Relaxed crystal structures

Mn3As4 (C2/m), relaxed in r2SCAN:
{"group": "I2/m", "cell": {"a": 6.382, "b": 3.591, "c": 11.049, "beta": 91.76}, "sites": [["Mn", "2a", 0, 0, 0], ["Mn", "4i", 0.9809, 0, 0.2621], ["As", "4i", 0.3391, 0, 0.3672], ["As", "4i", 0.3315, 0, 0.8845]]}

MnAs (P63/mmc), relaxed in r2SCAN:
{"group": "P6_3/mmc", "cell": {"a": 3.714, "c": 11.976}, "sites": [["Mn", "4f", "1/3", "2/3", 0.125], ["As", "2a", 0, 0, 0], ["As", "2d", "1/3", "2/3", 0.75]]}

Mn7As8 (Fm-3m), relaxed in r2SCAN:
{"group": "Fm-3m", "cell": {"a": 10.335}, "sites": [["Mn", "4b", 0.5, 0.5, 0.5], ["Mn", "24d", 0, 0.25, 0.25], ["As", "8c", 0.25, 0.25, 0.25], ["As", "24e", 0.2575, 0, 0]]}
